Relaxed structures from a DFT study of interstitial O at the 1/2⟨110⟩ edge dislocation in Ni (Fm-3m)

They can include metastable forms and reference structures, such as a clean host or a free molecule. Learned potentials proposed many of the starting structures, and made any amorphous part.

The defect in the dipole's cell (Ni744O, net moment 478.5 μB), relaxed in RPBE with the first 494 atoms held:
745
Lattice="39.1815 0 0 0.065 24.6281 2.177 0 0 8.7077" pbc="T T T"
Ni 5.108 1.244 0.644
Ni 7.734 1.296 0.631
Ni 10.379 1.299 0.629
Ni 13.014 1.258 0.639
Ni 28.683 6.847 0.636
Ni 23.668 6.92 0.636
Ni 26.174 6.865 0.636
Ni 31.193 6.863 0.636
Ni 33.701 6.915 0.635
Ni 21.172 7.009 0.636
Ni 36.202 7.001 0.634
Ni 18.698 7.128 0.649
Ni 38.684 7.111 0.64
Ni 20.858 0.911 0.698
Ni 18.248 1.038 0.679
Ni 2.495 1.144 0.663
Ni 15.633 1.165 0.658
Ni 1.95 7.242 0.672
Ni 16.267 7.271 0.694
Ni 4.35 7.377 0.751
Ni 13.881 7.39 0.792
Ni 6.726 7.414 0.866
Ni 9.112 7.386 0.933
Ni 11.504 7.396 0.901
Ni 17.029 3.124 1.344
Ni 3.725 3.226 1.322
Ni 14.4 3.247 1.309
Ni 6.372 3.305 1.284
Ni 9.052 3.316 1.261
Ni 11.738 3.307 1.273
Ni 22.227 2.881 1.39
Ni 19.637 2.994 1.37
Ni 1.107 3.103 1.352
Ni 24.971 8.947 1.364
Ni 27.45 8.913 1.356
Ni 29.931 8.911 1.356
Ni 32.411 8.943 1.363
Ni 22.498 9.021 1.375
Ni 34.887 9.013 1.372
Ni 20.04 9.131 1.393
Ni 37.35 9.117 1.386
Ni 0.614 9.246 1.412
Ni 17.6 9.268 1.424
Ni 20.211 15.354 1.45
Ni 3.046 9.382 1.454
Ni 15.171 9.404 1.471
Ni 5.475 9.473 1.51
Ni 12.743 9.474 1.529
Ni 17.768 15.489 1.479
Ni 2.919 15.581 1.495
Ni 15.308 15.595 1.495
Ni 5.393 15.655 1.505
Ni 7.874 15.692 1.512
Ni 10.355 15.694 1.513
Ni 12.835 15.663 1.506
Ni 7.901 9.487 1.557
Ni 10.321 9.48 1.565
Ni 7.706 5.32 1.839
Ni 10.4 5.315 1.826
Ni 4.979 5.29 1.928
Ni 13.115 5.297 1.888
Ni 18.449 5.08 2.047
Ni 2.304 5.186 2.016
Ni 15.824 5.208 1.991
Ni 26.131 4.813 2.101
Ni 23.583 4.872 2.093
Ni 21.026 4.964 2.076
Ni 36.318 4.956 2.081
Ni 38.884 5.065 2.058
Ni 23.775 11.042 2.103
Ni 26.235 10.99 2.083
Ni 21.322 11.14 2.126
Ni 36.073 11.129 2.122
Ni 38.519 11.255 2.146
Ni 6.521 23.87 2.143
Ni 9.123 23.899 2.14
Ni 11.729 23.88 2.143
Ni 18.88 11.273 2.152
Ni 1.777 11.389 2.175
Ni 16.441 11.41 2.183
Ni 4.22 11.498 2.208
Ni 13.998 11.509 2.219
Ni 6.668 11.551 2.242
Ni 19.109 17.493 2.223
Ni 16.632 17.608 2.233
Ni 4.101 17.68 2.233
Ni 6.608 17.737 2.232
Ni 11.627 17.743 2.233
Ni 14.134 17.693 2.233
Ni 9.118 17.758 2.233
Ni 19.539 23.582 2.188
Ni 16.931 23.709 2.169
Ni 3.924 23.797 2.155
Ni 14.329 23.814 2.152
Ni 9.111 11.559 2.261
Ni 11.552 11.55 2.251
Ni 1.19 1.083 2.85
Ni 16.941 1.103 2.846
Ni 3.801 1.199 2.83
Ni 14.324 1.217 2.825
Ni 6.419 1.277 2.813
Ni 9.055 1.302 2.806
Ni 11.7 1.285 2.81
Ni 29.938 6.85 2.813
Ni 24.92 6.888 2.813
Ni 27.428 6.852 2.813
Ni 32.447 6.885 2.813
Ni 22.418 6.961 2.812
Ni 34.953 6.954 2.812
Ni 19.931 7.065 2.817
Ni 37.446 7.053 2.812
Ni 0.732 7.174 2.829
Ni 17.476 7.196 2.843
Ni 22.589 13.151 2.85
Ni 22.16 0.853 2.884
Ni 19.554 0.973 2.865
Ni 3.156 7.313 2.882
Ni 15.07 7.342 2.914
Ni 20.15 13.279 2.883
Ni 0.512 13.399 2.909
Ni 17.709 13.417 2.911
Ni 2.961 13.516 2.931
Ni 15.26 13.531 2.935
Ni 5.305 19.762 2.947
Ni 7.85 19.805 2.942
Ni 10.393 19.809 2.942
Ni 12.938 19.773 2.947
Ni 5.539 7.412 2.986
Ni 12.693 7.405 3.028
Ni 5.42 13.593 2.951
Ni 7.882 13.627 2.967
Ni 10.342 13.628 2.97
Ni 12.802 13.6 2.956
Ni 20.642 19.477 3.014
Ni 18.051 19.599 2.978
Ni 2.755 19.685 2.958
Ni 15.489 19.701 2.958
Ni 7.917 7.398 3.088
Ni 10.31 7.385 3.107
Ni 7.709 3.316 3.446
Ni 10.396 3.313 3.439
Ni 38.988 3.041 3.541
Ni 18.335 3.058 3.535
Ni 2.413 3.166 3.515
Ni 15.718 3.189 3.505
Ni 5.044 3.275 3.48
Ni 13.074 3.287 3.467
Ni 26.21 8.926 3.536
Ni 28.69 8.908 3.532
Ni 31.171 8.923 3.536
Ni 23.733 8.979 3.546
Ni 33.65 8.973 3.544
Ni 23.518 2.835 3.574
Ni 20.934 2.935 3.558
Ni 21.267 9.072 3.56
Ni 36.121 9.061 3.555
Ni 18.818 9.197 3.583
Ni 38.576 9.179 3.574
Ni 1.832 9.315 3.608
Ni 16.385 9.34 3.623
Ni 21.427 15.282 3.606
Ni 18.992 15.424 3.644
Ni 3.975 21.765 3.647
Ni 6.55 21.832 3.638
Ni 11.697 21.841 3.638
Ni 14.274 21.78 3.647
Ni 9.123 21.859 3.636
Ni 4.26 9.437 3.658
Ni 13.957 9.45 3.677
Ni 6.689 9.487 3.714
Ni 9.111 9.482 3.743
Ni 11.531 9.481 3.729
Ni 1.686 15.53 3.666
Ni 16.54 15.546 3.665
Ni 4.155 15.623 3.677
Ni 14.072 15.634 3.678
Ni 6.633 15.678 3.686
Ni 9.115 15.697 3.69
Ni 11.595 15.683 3.687
Ni 19.453 21.563 3.685
Ni 16.857 21.684 3.663
Ni 9.055 5.318 4.001
Ni 11.751 5.312 4.023
Ni 6.346 5.315 4.052
Ni 14.48 5.262 4.12
Ni 19.742 5.019 4.241
Ni 37.598 5.008 4.248
Ni 0.997 5.125 4.218
Ni 17.145 5.144 4.201
Ni 3.63 5.245 4.156
Ni 24.858 4.838 4.275
Ni 27.404 4.798 4.28
Ni 22.306 4.915 4.263
Ni 35.04 4.909 4.266
Ni 25.005 11.011 4.269
Ni 22.548 11.086 4.291
Ni 20.1 11.204 4.315
Ni 37.297 11.19 4.31
Ni 0.557 11.322 4.337
Ni 17.661 11.343 4.344
Ni 2.625 23.747 4.339
Ni 5.222 23.839 4.325
Ni 15.63 23.765 4.337
Ni 7.821 23.89 4.318
Ni 10.426 23.895 4.318
Ni 13.029 23.852 4.323
Ni 2.998 11.449 4.368
Ni 5.444 11.532 4.402
Ni 12.774 11.536 4.413
Ni 15.22 11.467 4.377
Ni 7.89 11.559 4.431
Ni 10.331 11.557 4.436
Ni 20.335 17.426 4.386
Ni 2.849 17.64 4.411
Ni 17.874 17.554 4.407
Ni 5.354 17.713 4.409
Ni 12.881 17.723 4.41
Ni 15.385 17.654 4.41
Ni 7.863 17.752 4.409
Ni 10.373 17.755 4.41
Ni 20.846 23.517 4.375
Ni 18.234 23.647 4.355
Ni 18.248 1.038 5.032
Ni 2.495 1.144 5.017
Ni 5.109 1.244 4.998
Ni 15.633 1.165 5.012
Ni 7.734 1.296 4.985
Ni 10.379 1.299 4.983
Ni 13.014 1.258 4.993
Ni 28.683 6.847 4.99
Ni 23.668 6.92 4.989
Ni 26.174 6.865 4.99
Ni 31.193 6.863 4.99
Ni 33.701 6.915 4.989
Ni 21.172 7.009 4.99
Ni 36.202 7.001 4.988
Ni 18.698 7.128 5.003
Ni 38.684 7.111 4.994
Ni 1.95 7.242 5.026
Ni 16.267 7.271 5.048
Ni 23.811 13.104 5.009
Ni 21.369 13.211 5.044
Ni 20.858 0.911 5.052
Ni 4.35 7.376 5.105
Ni 13.881 7.39 5.146
Ni 18.93 13.349 5.075
Ni 1.735 13.461 5.097
Ni 16.486 13.479 5.1
Ni 4.189 13.56 5.118
Ni 6.651 13.615 5.137
Ni 9.112 13.63 5.148
Ni 11.572 13.618 5.142
Ni 14.032 13.571 5.123
Ni 4.031 19.727 5.128
Ni 14.212 19.741 5.128
Ni 16.768 19.653 5.144
Ni 6.578 19.788 5.12
Ni 9.122 19.812 5.119
Ni 11.665 19.796 5.121
Ni 6.726 7.414 5.22
Ni 19.341 19.54 5.171
Ni 9.112 7.386 5.287
Ni 11.504 7.395 5.255
Ni 6.372 3.305 5.638
Ni 9.051 3.316 5.615
Ni 11.738 3.307 5.626
Ni 22.227 2.881 5.744
Ni 19.637 2.994 5.724
Ni 1.107 3.103 5.706
Ni 17.029 3.124 5.698
Ni 3.725 3.226 5.675
Ni 14.4 3.247 5.663
Ni 24.971 8.947 5.717
Ni 27.45 8.913 5.71
Ni 29.931 8.911 5.71
Ni 32.411 8.943 5.716
Ni 22.498 9.021 5.729
Ni 34.887 9.013 5.726
Ni 20.04 9.131 5.746
Ni 37.35 9.117 5.739
Ni 0.614 9.246 5.765
Ni 17.6 9.268 5.778
Ni 3.046 9.382 5.808
Ni 15.171 9.404 5.825
Ni 20.211 15.354 5.804
Ni 17.768 15.489 5.833
Ni 2.919 15.581 5.849
Ni 15.308 15.595 5.849
Ni 18.153 21.625 5.85
Ni 2.686 21.719 5.832
Ni 15.564 21.736 5.831
Ni 5.263 21.803 5.819
Ni 12.985 21.815 5.818
Ni 7.837 21.851 5.813
Ni 10.41 21.855 5.814
Ni 5.475 9.473 5.864
Ni 7.901 9.487 5.911
Ni 10.321 9.48 5.919
Ni 12.743 9.474 5.883
Ni 5.393 15.655 5.858
Ni 7.874 15.692 5.866
Ni 10.355 15.694 5.867
Ni 12.835 15.663 5.86
Ni 20.758 21.497 5.875
Ni 7.706 5.32 6.193
Ni 10.4 5.315 6.18
Ni 13.115 5.297 6.241
Ni 15.824 5.208 6.345
Ni 4.98 5.29 6.282
Ni 23.583 4.872 6.447
Ni 21.026 4.964 6.43
Ni 36.318 4.956 6.435
Ni 18.449 5.08 6.401
Ni 38.884 5.065 6.412
Ni 2.304 5.186 6.37
Ni 26.235 10.99 6.437
Ni 26.131 4.813 6.455
Ni 23.775 11.042 6.457
Ni 21.322 11.14 6.479
Ni 36.073 11.129 6.476
Ni 18.88 11.273 6.506
Ni 38.519 11.255 6.5
Ni 1.777 11.389 6.529
Ni 16.441 11.41 6.537
Ni 19.539 23.582 6.542
Ni 16.931 23.709 6.523
Ni 3.924 23.797 6.508
Ni 14.329 23.814 6.506
Ni 6.521 23.87 6.497
Ni 9.123 23.899 6.494
Ni 11.729 23.88 6.496
Ni 4.22 11.498 6.562
Ni 13.998 11.509 6.572
Ni 6.668 11.551 6.596
Ni 9.111 11.559 6.614
Ni 11.552 11.55 6.605
Ni 19.109 17.493 6.577
Ni 16.632 17.608 6.587
Ni 4.101 17.68 6.587
Ni 6.608 17.737 6.586
Ni 11.627 17.743 6.587
Ni 14.134 17.693 6.587
Ni 9.118 17.758 6.587
Ni 22.16 0.853 7.238
Ni 19.554 0.973 7.219
Ni 1.19 1.083 7.204
Ni 16.941 1.103 7.2
Ni 3.801 1.199 7.184
Ni 14.324 1.217 7.179
Ni 6.419 1.277 7.167
Ni 9.056 1.302 7.16
Ni 11.699 1.285 7.164
Ni 29.938 6.85 7.167
Ni 24.92 6.888 7.167
Ni 27.428 6.852 7.167
Ni 32.447 6.885 7.167
Ni 22.418 6.961 7.166
Ni 34.953 6.954 7.166
Ni 19.931 7.065 7.171
Ni 37.446 7.053 7.167
Ni 0.732 7.174 7.183
Ni 17.476 7.196 7.197
Ni 3.156 7.313 7.236
Ni 22.589 13.151 7.204
Ni 20.15 13.279 7.237
Ni 15.07 7.342 7.268
Ni 5.539 7.412 7.34
Ni 0.512 13.399 7.263
Ni 17.709 13.417 7.265
Ni 2.961 13.516 7.285
Ni 15.26 13.531 7.289
Ni 5.42 13.593 7.305
Ni 7.882 13.627 7.321
Ni 10.342 13.628 7.324
Ni 12.802 13.6 7.31
Ni 18.051 19.599 7.332
Ni 2.755 19.685 7.312
Ni 15.489 19.701 7.312
Ni 5.305 19.762 7.3
Ni 7.85 19.805 7.296
Ni 10.393 19.809 7.296
Ni 12.938 19.773 7.301
Ni 7.917 7.398 7.442
Ni 12.694 7.405 7.382
Ni 20.642 19.477 7.368
Ni 10.31 7.385 7.461
Ni 5.044 3.275 7.834
Ni 7.709 3.316 7.8
Ni 10.396 3.314 7.793
Ni 13.074 3.287 7.821
Ni 23.518 2.835 7.928
Ni 20.934 2.935 7.912
Ni 38.988 3.041 7.895
Ni 18.335 3.058 7.889
Ni 2.413 3.167 7.869
Ni 15.718 3.19 7.859
Ni 26.21 8.926 7.89
Ni 28.69 8.908 7.886
Ni 31.171 8.923 7.89
Ni 23.733 8.979 7.9
Ni 33.65 8.973 7.898
Ni 21.267 9.072 7.914
Ni 36.121 9.061 7.909
Ni 18.818 9.197 7.937
Ni 38.576 9.179 7.928
Ni 1.832 9.315 7.962
Ni 16.385 9.34 7.977
Ni 4.26 9.437 8.012
Ni 13.957 9.45 8.031
Ni 21.427 15.282 7.961
Ni 18.992 15.424 7.998
Ni 1.686 15.53 8.02
Ni 16.54 15.546 8.019
Ni 4.155 15.623 8.031
Ni 14.072 15.634 8.032
Ni 6.633 15.678 8.04
Ni 9.115 15.697 8.045
Ni 11.595 15.683 8.042
Ni 19.453 21.563 8.038
Ni 16.857 21.684 8.016
Ni 3.975 21.765 8.001
Ni 6.55 21.832 7.992
Ni 11.697 21.841 7.992
Ni 14.274 21.78 8.001
Ni 9.123 21.859 7.99
Ni 6.689 9.487 8.068
Ni 9.111 9.482 8.098
Ni 11.531 9.481 8.083
Ni 6.346 5.315 8.406
Ni 9.054 5.318 8.355
Ni 11.751 5.312 8.377
Ni 3.63 5.245 8.51
Ni 14.48 5.262 8.474
Ni 24.858 4.838 8.629
Ni 27.404 4.798 8.634
Ni 22.306 4.915 8.617
Ni 35.04 4.909 8.62
Ni 19.742 5.019 8.595
Ni 37.598 5.008 8.602
Ni 0.997 5.125 8.572
Ni 17.145 5.144 8.556
Ni 25.005 11.011 8.623
Ni 22.548 11.086 8.645
Ni 20.1 11.204 8.669
Ni 37.297 11.19 8.664
Ni 0.557 11.322 8.691
Ni 17.661 11.343 8.698
Ni 2.998 11.449 8.722
Ni 15.22 11.467 8.731
Ni 20.335 17.426 8.74
Ni 20.846 23.517 8.729
Ni 18.234 23.647 8.709
Ni 2.625 23.747 8.694
Ni 5.222 23.839 8.679
Ni 15.63 23.765 8.691
Ni 7.821 23.89 8.672
Ni 10.426 23.895 8.672
Ni 13.029 23.852 8.677
Ni 5.444 11.532 8.757
Ni 12.774 11.536 8.767
Ni 7.89 11.559 8.785
Ni 10.331 11.557 8.79
Ni 2.85 17.64 8.765
Ni 17.874 17.554 8.761
Ni 5.354 17.713 8.763
Ni 12.881 17.723 8.764
Ni 15.385 17.654 8.764
Ni 7.863 17.752 8.763
Ni 10.373 17.755 8.764
Ni 23.811 13.104 9.363
Ni 21.369 13.211 9.398
Ni 18.93 13.349 9.429
Ni 1.735 13.461 9.452
Ni 16.486 13.479 9.454
Ni 4.189 13.56 9.472
Ni 6.651 13.615 9.491
Ni 9.112 13.63 9.502
Ni 11.572 13.618 9.496
Ni 14.032 13.571 9.477
Ni 19.341 19.54 9.525
Ni 4.031 19.727 9.482
Ni 14.212 19.741 9.482
Ni 16.768 19.653 9.498
Ni 6.578 19.788 9.475
Ni 9.121 19.812 9.473
Ni 11.665 19.796 9.475
Ni 20.758 21.497 10.229
Ni 18.153 21.625 10.204
Ni 2.686 21.719 10.186
Ni 15.564 21.736 10.185
Ni 5.263 21.803 10.173
Ni 12.985 21.815 10.173
Ni 7.837 21.851 10.168
Ni 10.41 21.855 10.168
Ni 26.059 0.732 0.721
Ni 28.669 0.694 0.715
Ni 31.267 0.72 0.707
Ni 23.457 0.806 0.715
Ni 33.868 0.803 0.699
Ni 36.469 0.909 0.692
Ni 39.072 1.026 0.681
Ni 27.385 2.748 1.403
Ni 29.956 2.745 1.402
Ni 24.808 2.798 1.401
Ni 32.527 2.793 1.395
Ni 35.105 2.878 1.386
Ni 37.691 2.985 1.372
Ni 25.063 15.129 1.356
Ni 32.332 15.105 1.367
Ni 22.638 15.216 1.408
Ni 34.758 15.22 1.417
Ni 37.191 15.346 1.454
Ni 0.456 15.471 1.48
Ni 31.053 17.114 2.003
Ni 26.308 17.187 2.01
Ni 28.689 17.195 1.955
Ni 28.675 4.791 2.102
Ni 31.217 4.811 2.099
Ni 33.763 4.869 2.093
Ni 28.693 10.966 2.077
Ni 31.156 10.978 2.087
Ni 33.619 11.031 2.104
Ni 23.936 17.223 2.109
Ni 33.434 17.232 2.128
Ni 21.546 17.353 2.187
Ni 35.855 17.355 2.191
Ni 38.307 17.478 2.22
Ni 1.604 17.589 2.231
Ni 27.39 23.305 2.232
Ni 30.056 23.28 2.204
Ni 24.76 23.362 2.228
Ni 32.687 23.352 2.193
Ni 22.148 23.459 2.209
Ni 35.313 23.462 2.192
Ni 37.917 23.579 2.183
Ni 1.331 23.694 2.171
Ni 27.475 13.039 2.794
Ni 29.915 13.025 2.796
Ni 25.031 13.07 2.817
Ni 32.365 13.052 2.824
Ni 27.363 0.708 2.895
Ni 29.964 0.705 2.892
Ni 24.757 0.765 2.896
Ni 32.57 0.76 2.882
Ni 35.171 0.856 2.874
Ni 37.771 0.968 2.864
Ni 34.813 13.143 2.853
Ni 37.252 13.269 2.883
Ni 31.741 19.176 2.934
Ni 34.324 19.349 2.983
Ni 36.861 19.472 2.977
Ni 0.221 19.583 2.964
Ni 23.27 19.357 3.083
Ni 25.953 19.289 3.185
Ni 28.592 19.254 3.213
Ni 26.275 15.112 3.511
Ni 28.694 15.103 3.49
Ni 31.112 15.081 3.516
Ni 28.669 2.744 3.581
Ni 26.096 2.77 3.58
Ni 31.241 2.765 3.576
Ni 33.816 2.833 3.568
Ni 36.398 2.931 3.557
Ni 33.551 15.142 3.566
Ni 23.851 15.163 3.559
Ni 35.975 15.283 3.614
Ni 38.413 15.41 3.646
Ni 29.997 21.272 3.7
Ni 22.058 21.435 3.714
Ni 32.869 21.361 3.675
Ni 35.431 21.446 3.69
Ni 38.012 21.559 3.674
Ni 1.405 21.669 3.661
Ni 24.681 21.334 3.751
Ni 27.335 21.288 3.776
Ni 29.883 17.185 4.149
Ni 25.122 17.191 4.234
Ni 27.498 17.193 4.153
Ni 29.946 4.796 4.278
Ni 32.489 4.836 4.273
Ni 27.464 10.974 4.256
Ni 29.925 10.969 4.258
Ni 32.388 10.999 4.273
Ni 34.848 11.076 4.29
Ni 32.261 17.109 4.256
Ni 22.746 17.282 4.33
Ni 34.643 17.292 4.344
Ni 37.077 17.419 4.387
Ni 0.362 17.536 4.404
Ni 26.07 23.331 4.409
Ni 28.718 23.289 4.402
Ni 31.37 23.33 4.385
Ni 23.453 23.406 4.396
Ni 34.012 23.414 4.377
Ni 36.621 23.524 4.366
Ni 39.216 23.637 4.355
O 31.328 20.087 4.573
Ni 36.472 0.912 5.047
Ni 39.072 1.027 5.035
Ni 26.254 13.049 4.98
Ni 28.696 13.034 4.969
Ni 31.14 13.036 4.987
Ni 33.589 13.09 5.017
Ni 36.032 13.204 5.045
Ni 26.052 0.739 5.077
Ni 28.661 0.705 5.074
Ni 31.268 0.725 5.062
Ni 23.456 0.807 5.069
Ni 33.87 0.804 5.055
Ni 38.471 13.334 5.074
Ni 38.13 19.528 5.148
Ni 1.491 19.636 5.138
Ni 33.022 19.25 5.234
Ni 21.943 19.413 5.218
Ni 35.573 19.415 5.168
Ni 24.612 19.313 5.314
Ni 27.295 19.277 5.402
Ni 29.865 19.219 5.492
Ni 32.527 2.794 5.749
Ni 35.106 2.879 5.74
Ni 37.692 2.986 5.727
Ni 25.063 15.128 5.71
Ni 27.485 15.106 5.673
Ni 29.905 15.103 5.676
Ni 32.331 15.105 5.727
Ni 29.956 2.747 5.756
Ni 24.806 2.8 5.756
Ni 27.382 2.753 5.759
Ni 22.638 15.216 5.762
Ni 34.761 15.21 5.768
Ni 37.192 15.347 5.808
Ni 0.457 15.471 5.834
Ni 0.118 21.615 5.845
Ni 26 21.307 5.944
Ni 23.366 21.378 5.91
Ni 34.139 21.392 5.889
Ni 36.723 21.502 5.859
Ni 28.63 21.303 5.981
Ni 31.41 21.341 6.032
Ni 28.682 17.194 6.325
Ni 33.763 4.869 6.447
Ni 28.695 10.969 6.431
Ni 31.157 10.98 6.442
Ni 26.303 17.185 6.362
Ni 31.074 17.178 6.369
Ni 28.675 4.791 6.457
Ni 31.217 4.81 6.454
Ni 33.618 11.032 6.459
Ni 23.934 17.222 6.462
Ni 33.452 17.197 6.49
Ni 21.545 17.353 6.541
Ni 35.857 17.356 6.547
Ni 35.32 23.468 6.55
Ni 37.92 23.581 6.538
Ni 1.332 23.694 6.525
Ni 38.307 17.478 6.574
Ni 1.604 17.589 6.585
Ni 27.375 23.322 6.591
Ni 30.025 23.305 6.58
Ni 24.757 23.364 6.582
Ni 32.702 23.362 6.557
Ni 22.147 23.459 6.563
Ni 27.476 13.039 7.148
Ni 29.969 0.697 7.243
Ni 32.567 0.753 7.234
Ni 35.169 0.853 7.227
Ni 37.77 0.967 7.218
Ni 29.917 13.035 7.151
Ni 25.031 13.069 7.17
Ni 32.365 13.057 7.18
Ni 34.811 13.143 7.208
Ni 37.251 13.269 7.237
Ni 27.359 0.711 7.252
Ni 24.755 0.766 7.251
Ni 36.848 19.472 7.331
Ni 0.217 19.583 7.319
Ni 34.258 19.349 7.359
Ni 23.27 19.356 7.437
Ni 25.967 19.288 7.542
Ni 28.644 19.274 7.628
Ni 31.413 19.265 7.603
Ni 28.694 15.106 7.846
Ni 28.671 2.74 7.934
Ni 26.096 2.77 7.935
Ni 31.241 2.763 7.93
Ni 33.814 2.831 7.921
Ni 36.397 2.929 7.91
Ni 26.275 15.112 7.864
Ni 31.115 15.102 7.873
Ni 23.851 15.162 7.913
Ni 33.547 15.15 7.926
Ni 35.974 15.282 7.968
Ni 38.413 15.41 8
Ni 35.42 21.44 8.044
Ni 38.009 21.558 8.029
Ni 1.404 21.669 8.015
Ni 24.681 21.332 8.105
Ni 27.329 21.295 8.14
Ni 30.025 21.27 8.139
Ni 32.801 21.313 8.065
Ni 22.059 21.435 8.068
Ni 27.493 17.191 8.506
Ni 29.883 17.203 8.502
Ni 29.946 4.795 8.632
Ni 32.49 4.835 8.627
Ni 27.463 10.972 8.609
Ni 29.925 10.97 8.611
Ni 32.389 10.999 8.627
Ni 34.848 11.077 8.644
Ni 25.121 17.191 8.587
Ni 32.26 17.166 8.603
Ni 22.746 17.282 8.684
Ni 34.645 17.289 8.699
Ni 37.078 17.418 8.74
Ni 31.373 23.304 8.724
Ni 34.007 23.404 8.725
Ni 36.617 23.52 8.72
Ni 39.216 23.637 8.709
Ni 0.362 17.535 8.758
Ni 26.066 23.333 8.766
Ni 28.707 23.298 8.759
Ni 23.452 23.405 8.75
Ni 26.253 13.049 9.333
Ni 28.693 13.027 9.321
Ni 31.14 13.037 9.338
Ni 33.59 13.092 9.371
Ni 36.032 13.206 9.4
Ni 38.471 13.334 9.427
Ni 32.985 19.298 9.53
Ni 35.573 19.413 9.51
Ni 38.128 19.528 9.501
Ni 1.491 19.636 9.491
Ni 21.944 19.413 9.572
Ni 24.613 19.313 9.665
Ni 27.305 19.276 9.749
Ni 30.034 19.268 9.787
Ni 27.482 15.105 10.026
Ni 29.896 15.083 10.024
Ni 31.459 21.269 10.208
Ni 34.119 21.384 10.22
Ni 36.719 21.5 10.211
Ni 0.117 21.615 10.199
Ni 26.003 21.303 10.299
Ni 28.678 21.272 10.298
Ni 23.367 21.377 10.263
